Relaxed structures from a DFT study of these cases:
- a regular Si-Si bond with added H near the interface of SiO2 on Si(001) (model 2)
- a regular Si-Si bond near the interface of SiO2 on Si(001) (model 2)

They can include metastable forms and reference structures, such as a clean host or a free molecule. Learned potentials proposed many of the starting structures, and made any amorphous part.

A periodic cell (H7O84Si167, charge -1), relaxed in r2SCAN:
258
Lattice="12.1738 0 0 0 12.1738 0 0.0833 -0.0539 29.9199" pbc="T T T"
H 12.076 8.162 0.035
Si 9.038 6.937 0.206
Si 7.01 10.741 0.533
Si 4.089 5.234 0.663
O 7.818 7.918 0.654
Si 0.913 0.404 0.814
O 8.567 5.551 0.9
O 3.83 6.784 1.048
H 3.507 1.225 1.085
Si 10.043 3.002 1.082
Si 11.13 7.741 1.083
O 2.023 11.414 1.127
Si 4.892 1.748 1.209
Si 0.006 4.09 1.216
Si 10.887 11.634 1.25
Si 7.28 8.836 1.929
O 2.957 9.088 1.861
Si 6.126 0.043 2.208
Si 8.709 4.582 2.219
Si 1.112 2.326 2.296
Si 4.716 3.745 2.363
Si 3.51 7.642 2.405
Si 10.957 9.641 2.45
Si 2.485 10.55 2.441
Si 9.896 1.141 2.469
Si 12.03 6.061 2.458
Si 6.717 4.264 3.527
Si 5.558 7.993 3.495
Si 7.907 0.657 3.63
Si 8.989 9.186 3.599
Si 4.326 11.483 3.604
Si 2.936 2.994 3.674
Si 1.77 6.668 3.699
Si 10.24 5.457 3.806
Si 0.603 10.201 3.806
Si 11.62 1.804 3.866
Si 6.103 6.119 4.886
Si 3.655 1.147 4.962
Si 7.287 2.473 4.985
Si 2.365 4.827 5.039
Si 9.597 7.354 5.015
Si 4.913 9.704 5.009
Si 8.467 10.985 5.01
Si 10.945 3.653 5.142
Si 0.017 12.08 5.096
Si 1.188 8.419 5.162
Si 5.464 1.823 6.345
Si 4.266 5.471 6.301
Si 1.86 0.528 6.378
Si 9.091 3.031 6.425
Si 7.83 6.698 6.395
Si 11.447 7.882 6.402
Si 3.076 9.085 6.398
Si 6.679 10.353 6.401
Si 10.316 11.527 6.398
Si 0.592 4.259 6.474
Si 6.079 0.01 7.735
Si 1.215 2.361 7.729
Si 4.865 3.656 7.71
Si 3.669 7.266 7.74
Si 9.722 1.184 7.757
Si 8.479 4.875 7.762
Si 12.098 6.088 7.782
Si 7.266 8.527 7.764
Si 10.924 9.721 7.775
Si 2.469 10.913 7.77
Si 3.028 2.977 9.048
Si 7.904 0.582 9.109
Si 11.568 1.767 9.111
Si 6.667 4.243 9.12
Si 1.77 6.748 9.053
Si 5.452 7.917 9.13
Si 9.102 9.113 9.125
Si 0.611 10.326 9.111
Si 4.278 11.569 9.121
Si 10.306 5.454 9.151
Si 2.062 4.755 10.161
Si 3.653 1.205 10.498
Si 7.256 2.384 10.465
Si 10.889 3.574 10.459
Si 6.184 6.127 10.467
Si 9.76 7.324 10.491
Si 1.245 8.537 10.51
Si 4.883 9.761 10.491
Si 8.528 10.945 10.489
Si 12.186 12.129 10.504
H 3.338 5.168 11.171
Si 9.074 2.947 11.819
Si 0.512 4.218 11.783
Si 1.849 0.563 11.874
Si 5.473 1.792 11.875
Si 7.953 6.741 11.861
Si 11.577 7.944 11.854
Si 3.067 9.188 11.87
Si 6.706 10.373 11.853
Si 10.364 11.502 11.873
Si 4.616 5.595 12.069
Si 1.265 2.449 13.135
Si 8.507 4.822 13.101
Si 12.143 6.072 13.128
Si 9.716 1.138 13.213
Si 3.741 7.398 13.214
Si 7.371 8.608 13.229
Si 4.982 3.636 13.25
Si 10.999 9.724 13.325
Si 6.049 12.133 13.273
Si 2.446 10.95 13.35
Si 11.613 1.799 14.446
Si 1.825 6.736 14.376
Si 3.099 3.049 14.499
Si 10.289 5.427 14.466
Si 7.887 0.525 14.613
Si 6.796 4.258 14.589
Si 5.561 7.999 14.567
Si 9.158 9.169 14.71
Si 0.62 10.347 14.766
Si 4.283 11.508 14.759
Si 2.567 4.989 15.698
Si 10.996 3.603 15.781
Si 6.384 6.212 15.845
Si 7.447 2.436 15.905
Si 9.426 7.115 15.878
Si 12.178 0.149 16.014
Si 3.692 1.295 15.963
Si 1.183 8.35 15.973
Si 4.892 9.603 16.162
Si 8.518 10.991 16.168
O 7.899 6.664 16.473
Si 0.633 4.491 16.952
Si 4.243 6.044 17.043
Si 11.512 7.292 17.131
Si 5.585 1.991 17.217
Si 9.401 2.599 17.21
Si 10.141 0.276 17.256
Si 1.819 0.918 17.343
Si 3.232 8.234 17.3
O 12.146 5.858 17.614
Si 6.782 9.982 17.575
O 5.319 3.342 18.088
H 2.184 11.965 18.24
O 6.007 0.863 18.304
Si 1.471 3.001 18.511
O 11.353 8.092 18.534
O 9.193 3.385 18.669
Si 4.271 4.409 18.706
O 3.002 8.529 18.91
O 2.895 3.611 19.057
Si 6.042 11.613 19.052
O 9.903 10.164 19.199
O 8.85 7.838 19.435
Si 7.299 8.399 19.364
Si 10.503 11.654 19.409
O 6.267 7.13 19.508
Si 10.255 8.642 19.558
O 4.55 11.339 19.642
O 0.474 2.91 19.794
O 12.073 11.664 19.874
O 4.887 4.937 20.109
Si 8.93 3.222 20.259
O 7.064 11.717 20.315
O 7.912 1.996 20.507
Si 2.945 8.324 20.514
H 7.088 9.2 20.593
O 9.664 0.083 20.664
Si 5.391 6.367 20.658
O 2.342 0.023 20.811
Si 8.14 0.49 21.046
O 10.326 2.895 21.005
O 8.261 4.513 20.983
O 4.082 7.267 21.009
O 1.451 7.892 20.96
O 10.983 8.657 20.992
Si 3.664 11.26 20.984
Si 11.915 2.742 21.212
O 3.238 9.73 21.241
Si 0.766 12.091 21.184
Si 12.202 7.894 21.733
O 0.181 1.297 21.786
O 11.714 6.357 21.804
O 6.323 6.004 21.944
O 4.561 11.718 22.24
O 0.169 3.841 22.301
Si 7.349 4.793 22.308
O 0.671 10.959 22.308
H 7.977 0.392 22.499
O 6.592 3.417 22.744
Si 12.023 5.273 22.949
O 0.12 8.611 23.195
O 8.252 5.222 23.59
Si 12.225 10.191 23.568
O 1.155 5.797 23.72
Si 4.595 0.016 23.777
O 4.96 1.583 23.753
O 10.712 10.736 23.781
O 10.823 5.277 24.015
Si 6.117 2.643 24.088
O 3.137 11.919 24.428
Si 9.431 4.776 24.614
O 5.707 11.408 24.635
O 9.55 3.161 24.719
O 7.331 1.841 24.817
O 8.201 10.634 24.755
O 5.598 6.356 24.946
O 6.311 8.882 24.941
O 0.96 10.485 24.883
O 3.239 5.2 25.002
Si 9.723 11.083 25.015
O 5.504 3.746 25.085
O 9.665 0.526 25.223
Si 1.657 5.398 25.188
Si 6.724 10.391 25.345
Si 8.834 1.903 25.434
Si 4.745 5.095 25.496
Si 2.384 10.975 25.496
O 0.975 3.971 25.595
Si 6.043 7.602 25.872
O 3.313 9.704 25.874
O 9.208 5.443 26.075
O 1.293 6.613 26.199
O 10.3 10.16 26.208
O 2.911 2.458 26.562
O 7.383 7.241 26.699
O 0.45 1.548 26.8
Si 1.371 2.907 26.762
O 4.857 7.908 26.928
O 2.147 11.747 26.892
O 8.763 2.223 27.012
O 6.676 10.53 26.975
O 4.723 5.162 27.111
H 3.617 2.653 27.188
Si 8.273 6.018 27.268
Si 3.73 8.998 27.282
O 12.018 8.497 27.483
Si 1.093 7.427 27.589
Si 11.118 9.865 27.562
Si 0.891 0.226 27.667
O 7.293 4.812 27.75
O 11.991 11.206 27.831
O 2.425 8.299 27.926
O 5.42 2.917 28.073
O 1.116 3.693 28.133
O 5.505 0.297 28.239
Si 5.76 4.509 28.151
O 4.414 10.061 28.306
Si 5.834 10.87 28.352
O 9.261 0.139 28.479
Si 8.866 1.711 28.528
O 9.139 6.591 28.512
O 0.919 6.276 28.731
O 9.99 9.778 28.744
Si 5.852 1.671 29.035
O 1.25 0.743 29.161
O 7.446 1.824 29.286
Si 1.297 4.778 29.298
O 9.873 2.635 29.385
O 5.479 5.126 29.607
Si 9.375 11.083 29.575
O 2.875 4.7 29.729

A periodic cell (H7O84Si167, charge -1), relaxed in r2SCAN:
258
Lattice="12.1738 0 0 0 12.1738 0 0.0833 -0.0539 29.9199" pbc="T T T"
H 12.124 8.164 0.059
Si 9.083 6.923 0.211
Si 7.032 10.723 0.546
Si 4.122 5.215 0.67
O 7.862 7.896 0.671
Si 0.923 0.368 0.813
O 8.629 5.53 0.895
H 3.538 1.19 1.078
Si 10.116 2.971 1.072
O 3.855 6.761 1.062
Si 11.175 7.728 1.099
O 2.043 11.389 1.138
Si 4.918 1.726 1.211
Si 0.063 4.067 1.219
Si 10.911 11.6 1.258
Si 7.321 8.813 1.943
O 2.99 9.071 1.875
Si 6.151 0.026 2.221
Si 8.777 4.538 2.197
Si 1.145 2.278 2.276
Si 4.747 3.721 2.37
Si 3.544 7.623 2.418
Si 9.936 1.122 2.471
Si 12.072 6.039 2.464
Si 10.995 9.624 2.476
Si 2.516 10.533 2.453
Si 6.785 4.217 3.481
Si 5.591 7.973 3.505
Si 7.946 0.635 3.634
Si 9.031 9.161 3.63
Si 4.352 11.461 3.623
Si 2.961 2.945 3.655
Si 1.807 6.659 3.717
Si 10.282 5.433 3.811
Si 0.644 10.198 3.838
Si 11.657 1.792 3.871
Si 6.191 6.062 4.817
Si 3.687 1.134 4.983
Si 7.318 2.452 4.983
Si 2.377 4.764 4.99
Si 9.639 7.32 5.05
Si 4.938 9.678 5.026
Si 8.498 10.969 5.024
Si 0.054 12.092 5.137
Si 10.985 3.639 5.158
Si 1.225 8.406 5.186
Si 4.417 5.121 6.012
Si 1.887 0.583 6.43
Si 5.505 1.781 6.35
Si 9.119 3.018 6.423
Si 7.849 6.673 6.402
Si 11.493 7.885 6.444
Si 3.074 9.159 6.42
Si 6.709 10.327 6.408
Si 10.337 11.531 6.413
Si 0.625 4.28 6.492
H 3.993 6.376 7.052
Si 4.904 3.589 7.708
Si 6.108 12.15 7.748
Si 9.738 1.187 7.767
Si 1.241 2.416 7.78
Si 8.498 4.857 7.767
Si 12.14 6.096 7.824
Si 7.271 8.506 7.764
Si 10.93 9.728 7.797
Si 2.469 10.954 7.797
Si 3.556 7.596 8.042
Si 7.921 0.581 9.122
Si 11.577 1.788 9.127
Si 3.064 3.058 9.117
Si 6.675 4.256 9.127
Si 9.092 9.119 9.133
Si 0.61 10.342 9.135
Si 4.293 11.583 9.137
Si 10.312 5.465 9.159
Si 1.753 6.757 9.221
Si 5.493 7.988 9.223
Si 3.666 1.224 10.496
Si 7.28 2.397 10.469
Si 10.936 3.607 10.474
Si 2.435 4.885 10.471
Si 6.087 6.102 10.486
Si 9.712 7.323 10.505
Si 8.522 10.949 10.508
Si 12.181 12.146 10.527
Si 1.177 8.569 10.572
Si 4.886 9.808 10.552
Si 9.106 2.974 11.824
Si 0.591 4.261 11.802
Si 4.263 5.498 11.83
Si 1.855 0.578 11.881
Si 5.478 1.811 11.879
Si 7.896 6.742 11.866
Si 11.5 7.967 11.903
Si 3.037 9.205 11.886
Si 6.705 10.413 11.897
Si 10.351 11.517 11.892
Si 8.49 4.839 13.107
Si 12.108 6.084 13.145
Si 9.697 1.152 13.227
Si 1.241 2.452 13.15
Si 4.896 3.675 13.19
Si 3.678 7.352 13.159
Si 7.344 8.616 13.242
Si 6.034 -0.008 13.304
Si 10.948 9.743 13.363
Si 2.424 10.96 13.367
Si 1.79 6.749 14.392
Si 11.589 1.808 14.462
Si 3.074 3.05 14.512
Si 6.732 4.283 14.547
Si 10.258 5.442 14.483
Si 5.508 7.971 14.529
Si 7.864 0.551 14.636
Si 9.115 9.183 14.741
Si 0.589 10.36 14.784
Si 4.26 11.517 14.77
Si 2.53 4.99 15.705
Si 10.96 3.613 15.791
Si 6.344 6.215 15.834
Si 7.393 2.474 15.889
Si 9.39 7.125 15.896
Si 12.138 0.157 16.033
Si 3.659 1.297 15.976
Si 1.148 8.359 15.986
Si 4.849 9.582 16.131
Si 8.472 11.003 16.185
O 7.857 6.664 16.467
Si 0.598 4.495 16.964
Si 4.209 6.038 17.045
Si 11.479 7.298 17.146
Si 5.552 2 17.219
Si 9.35 2.621 17.21
Si 10.091 0.29 17.272
Si 3.202 8.231 17.3
Si 1.786 0.924 17.355
O 12.117 5.865 17.624
Si 6.736 9.964 17.562
O 5.283 3.33 18.12
O 6.016 0.855 18.27
H 2.151 11.972 18.253
Si 1.439 3.005 18.52
O 11.333 8.1 18.548
O 9.159 3.396 18.675
Si 4.24 4.411 18.721
O 2.999 8.538 18.911
Si 6.014 11.612 19.033
O 2.857 3.626 19.07
O 9.886 10.172 19.211
O 8.828 7.848 19.44
Si 7.274 8.396 19.364
Si 10.477 11.664 19.424
O 6.252 7.122 19.516
Si 10.234 8.649 19.571
O 4.519 11.378 19.632
O 0.44 2.895 19.798
O 12.049 11.675 19.881
O 4.854 4.943 20.123
Si 8.903 3.223 20.266
O 7.051 11.709 20.284
O 7.884 1.995 20.506
Si 2.935 8.338 20.516
H 7.056 9.205 20.587
O 9.638 0.084 20.684
Si 5.372 6.369 20.671
O 2.321 0.039 20.821
Si 8.107 0.486 21.042
O 10.299 2.896 21.012
O 8.237 4.515 20.989
O 4.071 7.282 21.018
O 1.438 7.91 20.953
O 10.963 8.653 21.006
Si 3.647 11.28 20.983
Si 11.886 2.737 21.221
O 3.23 9.747 21.233
Si 0.745 12.095 21.193
Si 12.194 7.896 21.734
O 0.15 1.294 21.801
O 11.722 6.355 21.806
O 6.303 6.001 21.957
O 4.558 11.729 22.232
O 0.156 3.837 22.3
Si 7.336 4.794 22.321
O 0.662 10.953 22.307
H 7.918 0.379 22.491
O 6.588 3.416 22.762
Si 12.025 5.271 22.952
O 0.12 8.605 23.199
O 8.252 5.223 23.594
Si 12.227 10.183 23.573
O 1.164 5.781 23.723
Si 4.601 0.006 23.776
O 4.967 1.572 23.765
O 10.716 10.728 23.788
O 10.825 5.277 24.015
Si 6.121 2.634 24.105
O 3.143 11.905 24.423
Si 9.433 4.774 24.617
O 5.712 11.388 24.626
O 9.55 3.159 24.723
O 7.338 1.834 24.83
O 8.206 10.626 24.757
O 6.322 8.865 24.943
O 0.969 10.474 24.883
O 3.249 5.201 25.021
O 5.615 6.339 24.964
Si 9.727 11.074 25.023
O 5.505 3.732 25.104
O 9.672 0.517 25.225
Si 1.664 5.386 25.194
Si 6.73 10.376 25.345
Si 8.843 1.896 25.441
Si 4.753 5.084 25.517
Si 2.394 10.961 25.494
O 0.985 3.956 25.595
Si 6.057 7.591 25.884
O 3.325 9.692 25.871
O 9.219 5.445 26.076
O 1.291 6.601 26.202
O 10.3 10.146 26.215
O 2.931 2.457 26.55
O 7.397 7.239 26.715
O 0.468 1.536 26.806
Si 1.389 2.894 26.762
O 4.869 7.9 26.935
O 2.162 11.735 26.889
O 8.785 2.207 27.02
O 6.683 10.512 26.974
O 4.74 5.151 27.131
H 3.629 2.615 27.195
Si 8.292 6.017 27.276
Si 3.741 8.991 27.284
O 12.024 8.481 27.49
Si 1.103 7.415 27.594
Si 11.125 9.849 27.565
Si 0.904 0.209 27.667
O 7.317 4.805 27.753
O 12.002 11.19 27.822
O 2.433 8.292 27.923
O 5.452 2.903 28.084
O 1.144 3.683 28.132
O 5.548 0.284 28.247
Si 5.787 4.496 28.163
O 4.423 10.057 28.306
Si 5.852 10.853 28.359
O 9.279 0.119 28.492
Si 8.898 1.694 28.536
O 9.168 6.587 28.514
O 0.945 6.263 28.738
O 10.004 9.76 28.752
Si 5.891 1.659 29.046
O 1.269 0.711 29.161
O 7.484 1.825 29.3
Si 1.337 4.766 29.299
O 9.928 2.608 29.378
O 5.518 5.114 29.621
Si 9.389 11.062 29.589
O 2.918 4.69 29.714

A periodic cell (H7O84Si167, charge +1), relaxed in r2SCAN:
258
Lattice="12.1738 0 0 0 12.1738 0 0.0833 -0.0539 29.9199" pbc="T T T"
H 12.155 8.189 0.061
Si 9.088 6.958 0.193
Si 7.034 10.753 0.524
O 7.874 7.946 0.649
Si 4.117 5.25 0.657
Si 0.939 0.407 0.81
O 8.621 5.591 0.927
O 3.872 6.802 1.05
H 3.535 1.231 1.12
Si 10.08 3.006 1.076
Si 11.182 7.76 1.08
O 2.045 11.42 1.145
Si 4.918 1.769 1.205
Si 0.04 4.096 1.207
Si 10.915 11.645 1.255
Si 7.333 8.851 1.922
O 2.996 9.101 1.89
Si 6.164 0.067 2.191
Si 8.756 4.588 2.212
Si 1.141 2.334 2.292
Si 4.742 3.762 2.364
Si 3.553 7.649 2.405
Si 9.931 1.154 2.479
Si 12.061 6.066 2.452
Si 11.005 9.655 2.46
Si 2.522 10.566 2.452
Si 6.763 4.254 3.504
Si 5.607 8 3.484
Si 7.938 0.661 3.628
Si 9.042 9.187 3.614
Si 4.369 11.518 3.587
Si 2.964 3.002 3.676
Si 1.804 6.672 3.69
Si 10.286 5.452 3.814
Si 0.643 10.22 3.83
Si 11.658 1.81 3.873
Si 6.182 6.118 4.849
Si 3.684 1.162 4.975
Si 7.317 2.474 4.985
Si 2.392 4.841 5.043
Si 9.652 7.346 5.036
Si 4.976 9.738 4.973
Si 8.503 10.993 5.01
Si 0.053 12.103 5.129
Si 10.98 3.653 5.157
Si 1.228 8.414 5.161
Si 4.352 5.426 6.237
Si 5.494 1.824 6.348
Si 3.119 9.156 6.338
Si 1.898 0.558 6.417
Si 9.117 3.026 6.425
Si 7.872 6.696 6.399
Si 11.504 7.892 6.438
Si 6.716 10.365 6.401
Si 10.339 11.54 6.403
Si 0.627 4.258 6.493
Si 3.992 7.364 7.519
Si 6.101 0.009 7.742
Si 4.882 3.646 7.725
Si 9.735 1.186 7.768
Si 1.24 2.383 7.779
Si 8.473 4.854 7.763
Si 12.048 6.05 7.811
Si 7.309 8.534 7.758
Si 10.936 9.729 7.784
Si 2.492 10.922 7.787
H 2.644 6.941 8.271
Si 7.921 0.576 9.121
Si 11.576 1.766 9.129
Si 3.058 3.02 9.113
Si 6.677 4.23 9.137
Si 9.118 9.118 9.139
Si 0.616 10.332 9.113
Si 4.298 11.575 9.128
Si 10.259 5.431 9.184
Si 5.524 7.93 9.176
Si 1.526 6.61 9.368
Si 3.664 1.198 10.509
Si 7.282 2.374 10.482
Si 10.928 3.577 10.484
Si 2.439 4.804 10.526
Si 6.095 6.073 10.494
Si 9.706 7.308 10.508
Si 4.86 9.765 10.509
Si 8.52 10.938 10.505
Si 12.19 12.125 10.526
Si 1.181 8.581 10.579
Si 9.105 2.945 11.838
Si 0.568 4.219 11.836
Si 4.272 5.479 11.849
Si 1.854 0.555 11.89
Si 5.479 1.782 11.885
Si 7.897 6.72 11.878
Si 11.502 7.93 11.903
Si 3.047 9.177 11.899
Si 6.692 10.359 11.864
Si 10.356 11.492 11.888
Si 8.492 4.812 13.113
Si 9.701 1.119 13.233
Si 1.238 2.413 13.176
Si 4.897 3.643 13.199
Si 12.109 6.058 13.163
Si 3.678 7.325 13.173
Si 7.338 8.591 13.245
Si 6.025 12.117 13.284
Si 10.956 9.72 13.361
Si 2.422 10.939 13.374
Si 1.79 6.725 14.406
Si 11.584 1.773 14.48
Si 3.075 3.026 14.524
Si 10.257 5.412 14.493
Si 5.509 7.949 14.538
Si 7.861 0.503 14.621
Si 6.733 4.257 14.55
Si 9.117 9.156 14.738
Si 0.589 10.334 14.792
Si 4.261 11.49 14.773
Si 2.534 4.968 15.715
Si 10.961 3.584 15.801
Si 6.34 6.189 15.842
Si 7.392 2.433 15.87
Si 9.39 7.099 15.9
Si 12.136 0.126 16.048
Si 3.659 1.27 15.985
Si 1.148 8.337 15.998
Si 4.851 9.56 16.14
Si 8.471 10.974 16.189
O 7.856 6.638 16.458
Si 0.601 4.466 16.974
Si 4.211 6.018 17.057
Si 5.56 1.976 17.219
Si 9.342 2.589 17.209
Si 11.476 7.274 17.157
Si 10.087 0.26 17.28
Si 3.203 8.213 17.314
Si 1.786 0.889 17.365
O 12.114 5.838 17.618
Si 6.737 9.941 17.571
O 5.303 3.319 18.101
H 2.156 11.927 18.246
O 6.037 0.834 18.259
Si 1.447 2.975 18.532
O 11.327 8.076 18.552
O 9.128 3.364 18.661
Si 4.254 4.383 18.727
O 2.998 8.528 18.913
Si 6.014 11.598 19.04
O 2.876 3.584 19.054
O 9.879 10.149 19.2
O 8.825 7.824 19.439
Si 7.272 8.368 19.373
Si 10.47 11.638 19.44
O 6.24 7.102 19.504
Si 10.229 8.63 19.579
O 4.514 11.379 19.622
O 0.453 2.885 19.806
O 12.043 11.659 19.88
O 4.859 4.922 20.123
Si 8.891 3.201 20.263
O 7.051 11.684 20.285
O 7.877 1.972 20.511
Si 2.936 8.331 20.525
H 7.051 9.183 20.589
O 9.63 0.058 20.693
Si 5.368 6.353 20.672
O 2.313 0.025 20.805
O 10.298 2.873 20.982
O 8.234 4.5 20.979
O 4.063 7.261 21.011
O 1.435 7.92 20.956
O 10.959 8.649 21.008
Si 3.646 11.279 20.98
Si 8.099 0.465 21.054
Si 11.881 2.723 21.224
O 3.252 9.74 21.232
Si 0.742 12.081 21.195
Si 12.192 7.894 21.742
O 0.144 1.279 21.8
O 11.726 6.35 21.798
O 6.308 5.998 21.95
O 4.551 11.748 22.224
O 0.134 3.827 22.303
Si 7.341 4.791 22.316
O 0.667 10.939 22.308
H 7.905 0.357 22.501
O 6.59 3.418 22.762
Si 12.024 5.269 22.948
O 0.111 8.6 23.207
O 8.26 5.231 23.582
Si 12.227 10.18 23.579
O 1.171 5.774 23.709
Si 4.593 0.02 23.771
O 4.958 1.586 23.77
O 10.719 10.736 23.794
O 10.832 5.292 24.02
Si 6.118 2.642 24.106
O 3.138 11.911 24.421
Si 9.437 4.786 24.609
O 5.71 11.402 24.615
O 9.552 3.171 24.718
O 7.335 1.84 24.831
O 8.21 10.646 24.763
O 6.327 8.883 24.946
O 0.968 10.472 24.89
O 3.253 5.212 25.018
O 5.625 6.355 24.961
Si 9.731 11.093 25.024
O 5.511 3.745 25.108
O 9.677 0.535 25.231
Si 1.668 5.396 25.183
Si 6.73 10.397 25.336
Si 8.842 1.911 25.434
Si 4.76 5.102 25.506
Si 2.393 10.967 25.493
O 0.992 3.969 25.603
Si 6.064 7.607 25.881
O 3.33 9.703 25.876
O 9.218 5.454 26.071
O 1.291 6.613 26.19
O 10.304 10.178 26.228
O 2.925 2.424 26.564
O 7.401 7.257 26.72
O 0.462 1.548 26.812
Si 1.393 2.899 26.759
O 4.877 7.911 26.938
O 2.159 11.738 26.893
O 8.777 2.232 27.017
O 6.675 10.546 26.97
O 4.74 5.171 27.125
H 3.645 2.673 27.152
Si 8.297 6.031 27.266
Si 3.743 8.995 27.281
O 12.028 8.499 27.492
Si 1.103 7.429 27.578
Si 11.136 9.87 27.566
Si 0.911 0.224 27.667
O 7.323 4.825 27.766
O 2.437 8.292 27.924
O 12.009 11.207 27.856
O 5.453 2.925 28.071
O 1.159 3.686 28.138
Si 5.789 4.518 28.15
O 5.508 0.299 28.263
O 4.421 10.057 28.317
Si 5.834 10.872 28.342
O 9.293 0.147 28.488
Si 8.886 1.716 28.525
O 9.178 6.595 28.512
O 0.929 6.278 28.728
O 10.017 9.778 28.765
Si 5.876 1.68 29.028
O 1.278 0.742 29.165
O 7.47 1.814 29.297
Si 1.325 4.787 29.283
O 9.894 2.638 29.392
O 5.51 5.122 29.617
Si 9.401 11.089 29.573
O 2.893 4.72 29.747
